Relaxed surfaces of Sc2GeSe4 (Fd-3m)

Miller indices refer to the conventional cell with roughly a = 11.4 Å. A slab's termination, or an adsorbate's site, needn't be the most stable one. Unless it was free, the lattice is the bulk crystal's, which may come from another functional.

A (100) slab (8 Ge, 16 Sc and 32 Se atoms), relaxed in r2SCAN+rVV10 with the first 26 atoms held:
56
Lattice="7.9626 0 0 0 15.9251 0 0 0 26.1608" pbc="T T F"
Se 1.833 1.991 11.561
Se 6.13 1.991 11.561
Se 1.833 9.953 11.561
Se 6.13 9.953 11.561
Sc 0 0 11.673
Sc 0 3.981 11.673
Sc 0 7.963 11.673
Sc 0 11.944 11.673
Se 1.833 5.972 11.785
Se 6.13 5.972 11.785
Se 1.833 13.934 11.785
Se 6.13 13.934 11.785
Ge 3.981 1.991 13.08
Ge 3.981 9.953 13.08
Se 0 4.139 14.376
Se 0 7.804 14.376
Se 0 12.102 14.376
Se 0 15.767 14.376
Sc 1.991 5.972 14.488
Sc 5.972 5.972 14.488
Sc 1.991 13.934 14.488
Sc 5.972 13.934 14.488
Se 3.981 4.139 14.6
Se 3.981 7.804 14.6
Se 3.981 12.102 14.6
Se 3.981 15.767 14.6
Se 4.075 3.691 8.299
Se 4.079 8.238 8.31
Se 3.986 0.155 8.626
Se 3.989 11.775 8.609
Se 0.025 0.307 8.888
Se 0.138 3.936 8.945
Se 0.142 8.005 8.923
Se 0.025 11.634 8.888
Sc 2.086 1.939 8.994
Sc 5.875 1.871 8.996
Sc 2.085 9.998 8.995
Sc 5.881 10.065 8.995
Ge 1.497 5.974 9.156
Ge 4.111 5.967 9.586
Ge 3.983 13.923 10.153
Ge 7.528 10.015 15.942
Ge 0.137 1.819 16.279
Sc 4.074 3.703 17.146
Ge 7.919 4.456 17.097
Sc 3.423 8.356 17.098
Se 2.157 5.844 17.237
Se 5.897 5.826 17.239
Sc 3.829 12.053 17.171
Se 5.79 13.833 17.205
Se 2.053 13.992 17.191
Sc 4.005 15.764 17.176
Se 1.678 10.178 17.265
Se 5.86 1.832 17.595
Se 2.323 1.879 17.787
Se 5.222 9.908 17.893

A (310) slab (12 Ge, 24 Sc and 48 Se atoms), relaxed in r2SCAN+rVV10 with the first 34 atoms held:
84
Lattice="11.2608 0 0 0 17.8048 0 0 0 27.0806" pbc="T T F"
Se 2.927 5.483 11.689
Se 2.703 14.385 11.689
Se 8.334 5.2 11.831
Sc 5.63 5.341 11.76
Se 8.557 14.102 11.831
Sc 0 14.244 11.76
Se 5.519 7.941 12.509
Se 0.112 16.844 12.509
Ge 1.408 3.561 12.65
Sc 2.815 8.012 12.65
Ge 4.223 12.463 12.65
Sc 2.815 16.915 12.65
Se 0.112 8.083 12.791
Se 5.519 16.985 12.791
Sc 5.63 1.78 13.54
Se 8.334 1.922 13.47
Sc 0 10.683 13.54
Se 8.557 10.824 13.47
Se 2.927 1.639 13.611
Se 2.703 10.542 13.611
Se 5.742 4.381 14.289
Se 11.149 13.283 14.289
Ge 9.853 0 14.431
Sc 8.446 4.451 14.431
Ge 7.038 8.902 14.431
Sc 8.446 13.354 14.431
Se 11.149 4.522 14.572
Se 5.742 13.424 14.572
Sc 0 7.122 15.321
Se 2.703 7.263 15.25
Sc 5.63 16.024 15.321
Se 2.927 16.166 15.25
Se 8.557 6.981 15.391
Se 8.334 15.883 15.391
Se 5.629 9.962 7.625
Se 8.228 12.548 8.429
Se 2.875 12.593 8.35
Sc 5.572 12.247 8.638
Ge 1.307 10.797 8.871
Se 5.439 15.096 9.039
Se 5.59 6.245 9.16
Se 0.041 15.298 9.247
Sc 2.725 15.094 9.286
Sc 3.165 6.548 9.431
Ge 8.211 14.843 9.361
Se 8.652 0.343 9.722
Sc 5.85 8.867 9.887
Se 2.843 17.678 10.032
Se 8.542 8.887 10.138
Se 2.897 8.962 10.08
Sc 11.164 0.043 10.158
Ge 5.509 17.457 10.197
Se 11.21 2.665 10.751
Ge 9.982 7.038 10.812
Sc 8.582 11.533 10.858
Sc 8.5 2.571 10.992
Se 5.799 2.709 11.016
Se 5.869 11.329 11.036
Se 0.063 11.65 10.968
Se 0.239 1.134 16.044
Se 5.693 0.814 16.113
Se 0.169 9.754 16.064
Sc 2.869 9.893 16.089
Sc 2.952 0.931 16.223
Ge 4.351 5.426 16.269
Se 5.58 9.799 16.33
Se 2.912 3.576 16.942
Sc 5.534 12.421 16.923
Ge 11.139 12.812 16.883
Se 8.527 3.502 17
Se 8.473 12.59 17.049
Sc 0.22 3.596 17.194
Se 3.021 12.121 17.358
Sc 8.795 5.915 17.65
Ge 2.58 15.425 17.719
Se 5.671 14.97 17.833
Sc 8.356 15.174 17.795
Se 11.22 6.219 17.92
Se 11.069 15.172 18.042
Ge 6.937 1.667 18.21
Sc 11.203 0.216 18.443
Se 2.598 17.72 18.651
Se 8.505 17.675 18.73
Se 11.259 2.502 19.456

A (310) slab (12 Ge, 24 Sc and 48 Se atoms), relaxed in r2SCAN+rVV10 with the first 34 atoms held:
84
Lattice="11.2608 0 0 0 17.8048 0 0 0 25.7243" pbc="T T F"
Se 2.703 3.702 11.011
Se 2.927 12.605 11.011
Sc 0 3.561 11.082
Sc 5.63 12.463 11.082
Se 8.557 3.42 11.152
Se 8.334 12.322 11.152
Se 0.112 6.161 11.831
Se 5.519 15.063 11.831
Ge 4.223 1.78 11.972
Sc 2.815 6.232 11.972
Ge 1.408 10.683 11.972
Sc 2.815 15.134 11.972
Se 5.519 6.302 12.113
Se 0.112 15.205 12.113
Se 8.557 0.141 12.791
Se 8.334 9.044 12.791
Sc 0 0 12.862
Se 2.927 8.761 12.933
Sc 5.63 8.902 12.862
Se 2.703 17.663 12.933
Se 11.149 2.6 13.611
Se 5.742 11.502 13.611
Sc 8.446 2.671 13.752
Ge 9.853 7.122 13.752
Sc 8.446 11.573 13.752
Ge 7.038 16.024 13.752
Se 5.742 2.741 13.894
Se 11.149 11.644 13.894
Sc 5.63 5.341 14.643
Se 2.927 5.483 14.572
Sc 0 14.244 14.643
Se 2.703 14.385 14.572
Se 8.334 5.2 14.713
Se 8.557 14.102 14.713
Se 8.826 10.741 7.435
Se 2.538 10.827 7.594
Se 5.079 5.398 7.905
Sc 11.199 11.168 8.091
Se 0.262 13.705 8.22
Ge 4.151 8.92 8.267
Se 0.149 4.613 8.49
Se 5.486 13.534 8.537
Sc 2.875 13.267 8.564
Sc 2.739 4.993 8.735
Se 8.325 16.387 9.032
Se 8.354 7.274 9.245
Se 2.977 16.002 9.349
Sc 10.922 7.009 9.467
Se 2.434 7.445 9.507
Sc 5.752 16.012 9.456
Sc 8.285 9.904 9.747
Ge 6.683 5.38 9.815
Se 5.745 0.862 10.015
Ge 9.791 14.429 10.051
Se 10.939 9.659 10.205
Ge 2.395 0.42 10.262
Sc 8.322 0.862 10.348
Se 11.207 0.913 10.289
Se 5.554 9.857 10.265
Sc 2.692 8.04 15.376
Se 5.576 7.989 15.435
Ge 8.025 8.482 15.463
Se 11.184 16.85 15.46
Se 5.309 17.048 15.519
Se 0.114 8.041 15.71
Ge 4.161 12.278 15.673
Ge 1.053 3.522 15.91
Sc 2.655 16.803 15.978
Se 8.064 1.458 16.217
Sc 5.291 1.893 16.258
Sc 0.121 10.695 16.268
Se 8.608 10.706 16.375
Se 2.723 1.629 16.479
Se 2.694 10.321 16.693
Sc 8.369 3.91 16.99
Se 5.78 4.289 17.234
Se 11.116 13.173 17.188
Sc 8.505 13.44 17.161
Se 5.892 13.002 17.505
Ge 9.782 17.787 17.458
Sc 5.569 15.54 17.633
Se 10.71 3.504 17.82
Se 8.168 15.881 18.13
Se 3.195 15.966 18.289

A (311) slab (16 Ge, 32 Sc and 64 Se atoms), relaxed in r2SCAN+rVV10 with the first 46 atoms held:
112
Lattice="13.7916 0 0 4.5972 15.2472 0 0 0 28.481" pbc="T T F"
Se 5.929 0.291 11.66
Se 8.228 7.915 11.66
Se 6.987 4.131 11.863
Se 9.286 11.754 11.863
Ge 3.448 1.04 12.118
Ge 5.746 8.663 12.118
Sc 8.045 1.733 12.543
Sc 2.299 5.544 12.543
Sc 9.194 5.544 12.543
Sc 10.344 9.356 12.543
Sc 4.597 13.168 12.543
Sc 11.493 13.168 12.543
Ge 12.642 2.426 12.967
Ge 14.941 10.049 12.967
Se 11.402 6.958 13.223
Se 13.7 14.582 13.223
Se 10.161 3.174 13.425
Se 12.46 10.797 13.425
Se 3.448 3.284 13.493
Se 4.506 6.793 13.493
Se 5.746 10.907 13.493
Se 6.805 14.417 13.493
Sc 5.746 4.505 14.24
Sc 8.045 12.128 14.24
Se 6.987 2.217 14.988
Se 8.045 5.726 14.988
Se 9.286 9.84 14.988
Se 10.344 13.349 14.988
Se 15.123 5.836 15.056
Se 17.422 13.459 15.056
Se 13.883 2.052 15.258
Se 16.181 9.675 15.258
Ge 12.642 6.584 15.514
Ge 14.941 14.208 15.514
Sc 2.299 3.465 15.938
Sc 9.194 3.465 15.938
Sc 3.448 7.277 15.938
Sc 4.597 11.089 15.938
Sc 11.493 11.089 15.938
Sc 5.746 14.901 15.938
Ge 5.746 0.347 16.363
Ge 8.045 7.97 16.363
Se 4.506 4.879 16.618
Se 6.805 12.502 16.618
Se 3.265 1.095 16.821
Se 5.564 8.718 16.821
Sc 6.233 8.14 7.833
Se 8.334 9.402 7.785
Se 6.548 2.16 7.942
Se 7.24 5.924 8.292
Se 9.358 13.867 8.356
Se 13.768 6.194 8.454
Ge 12.566 10.795 8.538
Se 16.194 13.9 8.452
Se 12.675 2.399 8.588
Ge 10.266 3.016 8.564
Se 14.919 10.085 8.561
Sc 9.221 7.479 9.283
Se 4.329 9.067 9.252
Sc 17.055 11.622 9.336
Sc 11.39 15.209 9.257
Ge 5.845 3.938 9.376
Sc 15.749 7.619 9.367
Ge 8.244 12.086 9.421
Sc 13.653 0.073 9.496
Sc 14.73 3.892 9.498
Se 2.072 1.51 9.925
Se 3.14 5.344 10.028
Se 5.548 12.893 10.024
Se 9.223 1.26 10.144
Se 10.376 5.201 10.099
Se 11.401 8.922 10.055
Se 12.68 12.879 10.08
Sc 12.568 6.604 10.783
Sc 14.916 14.197 10.777
Se 16.163 11.953 11.717
Se 12.527 0.113 11.81
Se 13.781 4.439 11.829
Se 14.822 7.795 11.761
Se 10.459 1.273 16.671
Se 12.761 8.838 16.72
Se 13.802 12.194 16.652
Se 11.42 4.68 16.764
Sc 12.667 2.437 17.704
Sc 15.015 10.029 17.698
Se 13.763 0.126 18.337
Se 14.903 3.754 18.401
Se 2.39 7.711 18.426
Se 17.207 11.432 18.382
Se 8.244 3.74 18.457
Se 10.651 11.29 18.453
Se 11.719 15.123 18.556
Sc 9.333 1.313 18.985
Sc 12.853 12.742 18.983
Ge 5.548 4.548 19.06
Sc 10.529 5.011 19.145
Sc 11.834 9.014 19.114
Ge 7.946 12.696 19.105
Sc 2.401 1.424 19.223
Se 9.462 7.567 19.229
Sc 4.571 9.154 19.198
Ge 15.018 5.838 19.943
Se 12.664 6.549 19.92
Ge 17.317 13.617 19.917
Se 14.908 14.234 19.893
Se 11.389 2.733 20.029
Se 13.815 10.44 20.027
Se 4.433 2.766 20.125
Se 6.552 10.709 20.189
Se 7.244 14.473 20.539
Sc 7.559 8.493 20.648
Se 5.458 7.231 20.696

A (111) slab (12 Ge, 24 Sc and 48 Se atoms), relaxed in r2SCAN+rVV10 with the first 34 atoms held:
84
Lattice="7.9626 0 0 0 13.7916 0 0 0 34.4042" pbc="T T F"
Ge 5.972 3.448 13.139
Ge 1.991 10.344 13.139
Sc 1.991 5.746 13.951
Sc 5.972 12.642 13.951
Ge 1.991 1.149 14.764
Ge 5.972 8.045 14.764
Se 1.991 3.63 15.641
Se 0.158 6.805 15.641
Se 3.823 6.805 15.641
Se 5.972 10.526 15.641
Se 4.139 13.7 15.641
Se 7.804 13.7 15.641
Se 5.972 3.448 15.77
Se 1.991 10.344 15.77
Sc 5.972 1.149 17.202
Sc 0 4.597 17.202
Sc 3.981 4.597 17.202
Sc 1.991 8.045 17.202
Sc 0 11.493 17.202
Sc 3.981 11.493 17.202
Se 1.991 5.746 18.634
Se 5.972 12.642 18.634
Se 4.139 2.39 18.763
Se 7.804 2.39 18.763
Se 5.972 5.564 18.763
Se 0.158 9.286 18.763
Se 3.823 9.286 18.763
Se 1.991 12.46 18.763
Ge 1.991 1.149 19.64
Ge 5.972 8.045 19.64
Sc 5.972 3.448 20.453
Sc 1.991 10.344 20.453
Ge 1.991 5.746 21.265
Ge 5.972 12.642 21.265
Ge 5.972 3.684 8.105
Ge 1.991 10.143 8.147
Sc 1.991 1.207 8.251
Se 1.991 5.712 9.238
Se 5.972 5.749 9.247
Se 0.016 9.163 9.216
Se 3.966 9.163 9.216
Se 1.991 12.704 9.197
Se 5.972 12.683 9.221
Se 0.008 2.332 9.272
Se 3.973 2.332 9.272
Sc 0.076 6.909 10.645
Sc 3.906 6.909 10.645
Sc 5.972 10.353 10.566
Sc 1.991 3.628 10.829
Sc 4.088 13.687 10.78
Sc 7.856 13.687 10.78
Se 1.991 1.154 12.093
Se 5.972 8.047 12.053
Se 5.972 0.965 12.314
Se 0.129 4.73 12.332
Se 3.853 4.73 12.332
Se 1.991 7.862 12.324
Se 4.17 11.542 12.294
Se 7.774 11.542 12.294
Se 5.972 1.334 22.09
Se 4.17 4.548 22.11
Se 7.774 4.548 22.11
Se 1.991 8.228 22.08
Se 0.129 11.36 22.072
Se 3.853 11.36 22.072
Se 1.991 1.145 22.311
Se 5.972 8.043 22.351
Sc 4.088 2.404 23.624
Sc 7.856 2.404 23.624
Sc 1.991 12.462 23.575
Sc 5.972 5.737 23.838
Sc 0.076 9.181 23.759
Sc 3.906 9.181 23.759
Se 0.008 13.758 25.133
Se 3.973 13.758 25.133
Se 1.991 3.387 25.207
Se 5.972 3.408 25.183
Se 0.016 6.927 25.188
Se 3.966 6.927 25.188
Se 5.972 10.342 25.157
Se 1.991 10.378 25.166
Sc 1.991 1.092 26.154
Ge 1.991 5.947 26.257
Ge 5.972 12.407 26.299
